Relaxed surfaces of Ta4CN (P-3m1)

Miller indices refer to the conventional cell with roughly a = 3.1 Å, c = 9.8 Å. A slab's termination, or an adsorbate's site, needn't be the most stable one. Unless it was free, the lattice is the bulk crystal's, which may come from another functional.

A (11-26) slab (10 C, 10 N and 40 Ta atoms), relaxed in r2SCAN:
60
Lattice="5.3749 0 0 0 13.4941 0 0 0 25.5603" pbc="T T F"
N 2.877 2.497 7.72
C 0.169 9.321 7.711
Ta 4.491 11.148 7.715
Ta 1.844 4.254 7.77
Ta 0.917 7.345 8.068
Ta 3.624 0.585 8.16
Ta 4.568 3.322 8.673
Ta 1.846 10.136 8.656
N 5.366 1.36 8.831
C 2.656 8.131 8.799
Ta 3.535 6.152 9.115
Ta 0.824 12.876 9.134
Ta 1.758 2.214 9.634
Ta 4.452 9.013 9.599
C 0.002 7.057 9.94
N 2.711 0.268 9.987
Ta 0.889 5.096 10.238
Ta 3.585 11.807 10.247
Ta 4.459 1.205 10.882
Ta 1.76 7.982 10.862
C 2.685 5.998 11.081
N 5.366 12.732 11.084
Ta 3.583 4.006 11.348
Ta 0.918 10.767 11.377
Ta 1.789 0.148 11.916
Ta 4.484 6.91 11.906
C 5.368 4.927 12.227
N 2.694 11.672 12.23
Ta 0.894 2.953 12.473
Ta 3.594 9.706 12.47
Ta 1.793 5.837 13.087
Ta 4.468 12.579 13.09
C 2.694 3.864 13.334
N 5.369 10.613 13.33
Ta 0.899 8.643 13.644
Ta 3.579 1.881 13.655
Ta 4.479 4.785 14.212
Ta 1.77 11.518 14.183
C 0.002 2.792 14.479
N 2.696 9.553 14.476
Ta 0.927 0.809 14.698
Ta 3.604 7.586 14.678
Ta 1.799 3.695 15.322
Ta 4.477 10.478 15.313
C 2.686 1.734 15.62
N 5.351 8.523 15.573
Ta 0.93 6.576 15.927
Ta 3.611 13.272 15.961
Ta 4.527 2.639 16.445
Ta 1.864 9.409 16.426
N 2.696 7.43 16.729
C 0.032 0.66 16.761
Ta 3.495 5.469 16.888
Ta 0.842 12.149 16.904
Ta 4.438 8.206 17.4
Ta 1.77 1.446 17.492
Ta 0.843 4.537 17.791
N 5.186 6.293 17.841
Ta 3.572 11.137 17.845
C 2.519 12.964 17.849

A (11-25) slab (18 C, 18 N and 72 Ta atoms), relaxed in r2SCAN:
108
Lattice="10.7497 0 0 2.6874 12.4744 0 0 0 25.8353" pbc="T T F"
C 2.934 12.395 7.511
Ta 4.557 7.578 7.934
Ta 9.914 7.587 7.928
Ta 3.676 10.573 7.949
Ta 9.021 10.425 8.021
N 5.567 5.813 8.06
N 10.944 5.823 8.051
Ta 1.774 0.966 8.329
Ta 7.044 0.936 8.478
C 5.414 11.524 8.578
C 10.702 11.492 8.562
Ta 0.987 3.946 8.657
Ta 6.318 3.942 8.666
Ta 1.891 6.719 8.905
Ta 7.267 6.703 8.914
Ta 6.261 9.552 9.114
Ta 11.631 9.566 9.13
Ta 9.821 0.005 9.235
N 2.71 4.773 9.226
N 8.078 4.762 9.215
Ta 7.162 12.467 9.421
Ta 3.524 2.808 9.743
Ta 8.828 2.808 9.761
C 2.707 10.558 9.833
C 8.062 10.531 9.896
Ta 4.442 5.69 9.982
Ta 9.816 5.687 9.965
Ta 3.601 8.598 10.336
Ta 8.971 8.596 10.358
N 5.377 3.777 10.495
N 10.744 3.764 10.463
Ta 4.475 11.527 10.677
Ta 9.848 11.514 10.697
Ta 0.854 1.819 10.87
Ta 6.236 1.828 10.95
C 5.387 9.577 11.091
C 10.771 9.572 11.099
Ta 1.766 4.782 11.274
Ta 7.137 4.79 11.285
Ta 6.274 7.618 11.533
Ta 11.655 7.621 11.519
N 2.656 2.846 11.685
N 8.04 2.843 11.703
Ta 12.56 10.584 11.821
Ta 7.177 10.552 11.855
Ta 3.582 0.922 12.164
Ta 8.956 0.904 12.163
C 2.686 8.622 12.316
C 8.056 8.609 12.336
Ta 4.475 3.822 12.446
Ta 9.863 3.832 12.428
Ta 3.58 6.657 12.743
Ta 8.948 6.661 12.737
N 10.759 1.9 12.88
N 5.366 1.889 12.956
Ta 4.483 9.607 13.092
Ta 9.864 9.603 13.099
Ta 3.587 12.442 13.39
Ta 8.949 12.432 13.407
C 5.376 7.643 13.52
C 10.756 7.655 13.499
Ta 1.793 2.868 13.671
Ta 7.168 2.886 13.672
Ta 6.252 5.68 14.014
Ta 11.635 5.712 13.981
N 8.085 0.947 14.133
N 2.718 0.944 14.15
Ta 7.157 8.643 14.317
Ta 12.538 8.646 14.302
Ta 6.296 11.482 14.561
Ta 11.675 11.474 14.551
C 2.675 6.687 14.745
C 8.041 6.692 14.736
Ta 9.888 1.962 14.885
Ta 4.521 1.971 14.966
Ta 8.964 4.75 15.138
Ta 3.588 4.737 15.158
N 10.748 0.012 15.34
N 5.381 0.026 15.372
Ta 4.462 7.666 15.5
Ta 9.841 7.668 15.478
C 10.75 5.733 15.94
Ta 3.621 10.574 15.853
Ta 8.996 10.577 15.871
C 5.356 5.706 16.003
Ta 1.851 0.981 16.092
Ta 7.296 0.982 16.074
Ta 0.901 3.797 16.414
Ta 6.304 3.785 16.6
N 5.352 11.492 16.609
N 10.734 11.503 16.62
Ta 1.802 6.713 16.721
Ta 7.181 6.698 16.705
Ta 6.171 9.546 16.931
Ta 11.545 9.561 16.921
Ta 7.075 12.318 17.178
Ta 12.494 12.322 17.17
C 2.649 4.74 17.257
C 8.11 4.772 17.274
Ta 9.08 2.854 17.357
Ta 3.601 2.824 17.506
Ta 9.791 5.839 17.814
N 7.868 10.441 17.784
N 2.495 10.451 17.776
Ta 4.386 5.691 17.886
Ta 3.506 8.686 17.902
Ta 8.898 8.677 17.908
C 5.129 3.869 18.324

A (11-25) slab (9 C, 9 N and 36 Ta atoms), relaxed in r2SCAN with the first 20 atoms held:
54
Lattice="5.3749 0 0 2.6874 12.4744 0 0 0 25.6788" pbc="T T F"
Ta 0.896 1.898 10.939
C 5.375 9.58 11.095
Ta 1.792 4.787 11.252
Ta 6.271 7.634 11.532
N 2.687 2.86 11.703
Ta 7.166 10.56 11.874
Ta 3.583 0.933 12.154
C 2.687 8.615 12.31
Ta 4.479 3.822 12.467
Ta 3.583 6.669 12.747
N 5.375 1.895 12.918
Ta 4.479 9.595 13.089
Ta 3.583 12.442 13.369
C 5.375 7.65 13.525
Ta 1.792 2.857 13.682
Ta 6.271 5.704 13.962
N 2.687 0.93 14.133
Ta 7.166 8.63 14.304
Ta 6.271 11.477 14.584
C 2.687 6.685 14.74
C 2.925 12.417 7.54
Ta 4.579 7.592 7.949
Ta 3.652 10.595 7.973
N 5.6 5.829 8.056
Ta 1.758 0.988 8.377
C 5.372 11.531 8.625
Ta 1.01 3.97 8.661
Ta 1.915 6.726 8.92
Ta 6.247 9.575 9.143
N 2.753 4.785 9.196
Ta 4.473 0.046 9.293
Ta 3.517 2.842 9.764
C 2.692 10.575 9.866
Ta 4.467 5.698 9.98
Ta 3.589 8.608 10.34
N 5.378 3.799 10.487
Ta 4.469 11.541 10.709
Ta 4.508 1.931 14.914
Ta 3.607 4.743 15.14
N 2.701 12.471 15.346
Ta 4.469 7.663 15.49
C 5.375 5.723 15.933
Ta 3.626 10.558 15.863
Ta 1.885 0.978 16.112
Ta 0.929 3.804 16.433
N 5.355 11.478 16.637
Ta 1.801 6.68 16.715
Ta 6.183 9.536 16.943
Ta 7.118 12.307 17.173
C 2.696 4.742 17.276
Ta 3.675 2.834 17.353
Ta 4.397 5.813 17.814
N 2.515 10.409 17.775
Ta 3.53 8.645 17.93

A (01-14) slab (6 C, 6 N and 24 Ta atoms), relaxed in r2SCAN with the first 14 atoms held:
36
Lattice="3.1032 0 0 0 14.5252 0 0 0 25.7615" pbc="T T F"
Ta 1.552 5.483 11.065
Ta 1.552 12.73 11.082
C 0 3.978 11.389
N 0 11.24 11.389
Ta 1.552 2.473 11.713
Ta 1.552 9.751 11.695
Ta 0 0.193 12.889
Ta 0 7.472 12.872
C 1.552 5.967 13.196
N 1.552 13.229 13.196
Ta 0 4.462 13.52
Ta 0 11.74 13.503
Ta 1.552 2.182 14.697
Ta 1.552 9.46 14.679
Ta 1.552 1.44 7.6
C 0 14.492 7.69
N 0 6.914 7.934
Ta 1.552 5.739 8.19
Ta 1.552 13.078 8.272
Ta 0 3.47 9.272
Ta 0 10.724 9.342
N 1.552 9.268 9.47
C 1.552 1.972 9.625
Ta 0 7.822 9.776
Ta 0 0.486 9.954
N 0 0.658 14.932
C 0 7.951 15.002
Ta 1.552 6.436 15.334
Ta 1.552 13.643 15.365
Ta 0 11.409 16.416
Ta 0 4.076 16.58
Ta 0 1.173 16.906
C 1.552 9.984 16.91
N 1.552 2.649 16.956
Ta 0 8.452 17.091
Ta 1.552 6.167 18.043

A (11-24) slab (8 C, 8 N and 32 Ta atoms), relaxed in r2SCAN with the first 18 atoms held:
48
Lattice="5.3749 0 0 0 11.5734 0 0 0 25.3895" pbc="T T F"
C 2.687 5.749 10.741
N 2.687 11.536 10.741
Ta 4.479 0.999 11.399
Ta 3.583 3.86 11.379
Ta 4.479 6.806 11.412
Ta 3.583 9.667 11.391
C 0 4.917 12.05
N 0 10.704 12.05
Ta 1.792 0.167 12.709
Ta 0.896 3.028 12.688
Ta 1.792 5.974 12.722
Ta 0.896 8.835 12.701
C 2.687 4.085 13.36
N 2.687 9.872 13.36
Ta 3.583 2.196 13.998
Ta 4.479 5.141 14.031
Ta 3.583 8.003 14.011
Ta 4.479 10.908 14.019
Ta 0.979 6.333 7.608
Ta 1.734 9.217 7.744
Ta 1.846 3.453 7.787
N 2.871 1.72 8.094
C 2.716 7.403 8.059
Ta 4.565 2.675 8.848
Ta 3.58 5.545 8.78
Ta 4.474 8.461 8.788
Ta 3.54 11.427 8.843
N 5.368 0.811 9.404
C 0.006 6.592 9.467
Ta 1.768 1.806 10.036
Ta 0.861 10.516 10.01
Ta 0.899 4.709 10.095
Ta 1.787 7.648 10.157
C 5.37 3.223 14.701
N 5.366 9.075 14.672
Ta 0.903 7.234 15.349
Ta 1.86 10.089 15.271
Ta 1.798 4.236 15.369
Ta 0.878 1.326 15.457
C 2.674 2.37 16.03
N 2.607 8.232 16.052
Ta 3.599 0.515 16.492
Ta 3.468 6.335 16.468
Ta 4.352 9.102 16.499
Ta 4.442 3.425 16.629
C 5.148 1.608 17.207
N 5.145 7.341 17.294
Ta 0.765 5.639 17.548

A (01-14) slab (6 C, 6 N and 24 Ta atoms), relaxed in r2SCAN:
36
Lattice="3.1032 0 0 0 14.5252 0 0 0 26.9382" pbc="T T F"
Ta 0 3.612 7.689
Ta 1.552 1.437 8.707
C 0 14.43 8.9
N 0 7.002 9.07
Ta 1.552 5.806 9.229
Ta 1.552 13.04 9.435
Ta 0 3.468 10.44
Ta 0 10.748 10.51
N 1.552 9.273 10.663
C 1.552 1.966 10.796
Ta 0 7.811 10.945
Ta 0 0.472 11.137
Ta 1.552 5.475 12.213
Ta 1.552 12.751 12.288
N 0 11.239 12.544
C 0 3.974 12.584
Ta 1.552 2.473 12.923
Ta 1.552 9.741 12.862
Ta 0 7.471 14.015
Ta 0 0.204 14.076
C 1.552 5.971 14.354
N 1.552 13.231 14.395
Ta 0 4.469 14.726
Ta 0 11.719 14.65
Ta 1.552 9.473 15.801
Ta 1.552 2.134 15.993
C 0 7.978 16.142
N 0 0.672 16.275
Ta 1.552 13.722 16.429
Ta 1.552 6.476 16.498
Ta 0 11.43 17.503
Ta 0 4.138 17.709
N 1.552 2.943 17.868
C 1.552 10.039 18.038
Ta 0 8.507 18.231
Ta 1.552 6.333 19.249

A (01-15) slab (14 C, 14 N and 56 Ta atoms), relaxed in r2SCAN:
84
Lattice="6.2064 0 0 -1.5516 16.6127 0 0 0 25.9618" pbc="T T F"
N 0 2.522 7.624
Ta 0.005 13.695 7.91
Ta 3.098 13.696 7.91
Ta 1.562 1.43 8.104
Ta 4.643 1.431 8.106
C 1.552 12.235 8.153
C 4.655 12.238 8.153
Ta 0 6.511 8.776
Ta 3.103 6.524 8.766
Ta -0.001 10.867 8.826
Ta 3.104 10.868 8.827
N 1.565 5.064 8.886
N 4.641 5.064 8.887
Ta 1.552 15.915 9.316
Ta 4.655 15.943 9.309
Ta 0 3.67 9.355
Ta 3.103 3.674 9.442
C 0 14.446 9.856
C 3.103 14.447 9.857
Ta 1.554 8.717 10.081
Ta 4.652 8.717 10.08
Ta 1.552 12.983 10.342
Ta 4.654 12.99 10.337
N -0.001 7.258 10.679
N 3.105 7.251 10.674
Ta 1.551 1.473 10.913
Ta 4.655 1.473 10.914
Ta 1.547 5.762 11.073
Ta 4.66 5.761 11.074
C 0 0.015 11.4
C 3.103 0.006 11.398
Ta 0 10.842 11.722
Ta 3.103 10.844 11.725
Ta 0 15.156 11.875
Ta 3.104 15.156 11.875
N 1.551 9.379 12.158
N 4.655 9.382 12.159
Ta 0 3.641 12.484
Ta 3.103 3.638 12.49
Ta 3.104 7.953 12.649
Ta 0 7.953 12.653
C 1.553 2.174 12.981
C 4.654 2.174 12.981
Ta 1.551 13.007 13.313
Ta 4.655 13.008 13.309
Ta 0 0.706 13.478
Ta 3.103 0.709 13.472
N 0 11.578 13.803
N 3.103 11.581 13.804
Ta 1.551 5.804 14.087
Ta 4.655 5.804 14.087
Ta 1.552 10.116 14.237
Ta 4.654 10.118 14.24
C 0 4.333 14.562
C 3.103 4.342 14.564
Ta -0.005 15.199 14.888
Ta 3.108 15.198 14.889
Ta 1.551 2.875 15.048
Ta 4.655 2.875 15.049
N 1.55 13.709 15.288
N 4.656 13.703 15.283
Ta 0 7.97 15.625
Ta 3.103 7.977 15.62
Ta 0.002 12.243 15.882
Ta 3.101 12.244 15.881
C 1.552 6.513 16.105
C 4.655 6.514 16.106
Ta 3.103 0.674 16.52
Ta 0 0.678 16.606
Ta 3.103 5.045 16.646
Ta 0 5.017 16.653
Ta 1.551 10.092 17.135
Ta 4.655 10.093 17.136
N 0.014 15.896 17.075
N 3.09 15.897 17.076
Ta 1.551 14.436 17.195
Ta 4.655 14.45 17.186
C 0 8.722 17.809
C 3.103 8.725 17.809
Ta 1.564 2.916 17.856
Ta 4.644 2.918 17.857
Ta 1.557 7.265 18.051
Ta 4.65 7.265 18.052
N 0 1.826 18.337

A (11-24) slab (8 C, 8 N and 32 Ta atoms), relaxed in r2SCAN:
48
Lattice="5.3749 0 0 0 11.5734 0 0 0 25.41" pbc="T T F"
Ta 1.022 6.295 7.594
Ta 1.857 3.468 7.804
N 2.88 1.702 8.122
C 2.699 7.283 8.108
Ta 3.604 5.488 8.799
Ta 4.368 8.448 8.842
Ta 4.579 2.659 8.873
Ta 3.663 11.466 8.908
N 0.03 0.779 9.361
C 5.368 6.599 9.409
Ta 1.753 1.774 10.023
Ta 1.75 7.69 10.045
Ta 0.916 4.718 10.111
Ta 0.788 10.484 10.132
C 2.693 5.765 10.744
N 2.678 11.493 10.736
Ta 3.541 9.601 11.348
Ta 4.457 0.996 11.427
Ta 3.595 3.838 11.38
Ta 4.486 6.793 11.385
C 0 4.909 12.076
N 5.345 10.688 12.065
Ta 1.798 0.181 12.667
Ta 0.894 3.011 12.681
Ta 1.793 5.99 12.729
Ta 0.889 8.82 12.743
C 2.688 4.093 13.334
N 2.717 9.887 13.345
Ta 3.576 2.208 14.025
Ta 4.467 5.164 14.03
Ta 3.605 8.006 13.983
Ta 4.521 10.974 14.062
C 5.37 3.236 14.666
N 0.009 9.082 14.674
Ta 1.771 4.283 15.299
Ta 1.899 10.091 15.278
Ta 0.938 1.312 15.365
Ta 0.934 7.228 15.387
C 2.694 2.403 16.001
N 2.657 8.222 16.049
Ta 3.484 6.342 16.537
Ta 4.4 9.109 16.502
Ta 3.695 0.554 16.568
Ta 4.458 3.513 16.611
C 5.363 1.719 17.302
N 5.182 7.3 17.288
Ta 0.831 5.534 17.606
Ta 1.665 2.707 17.816
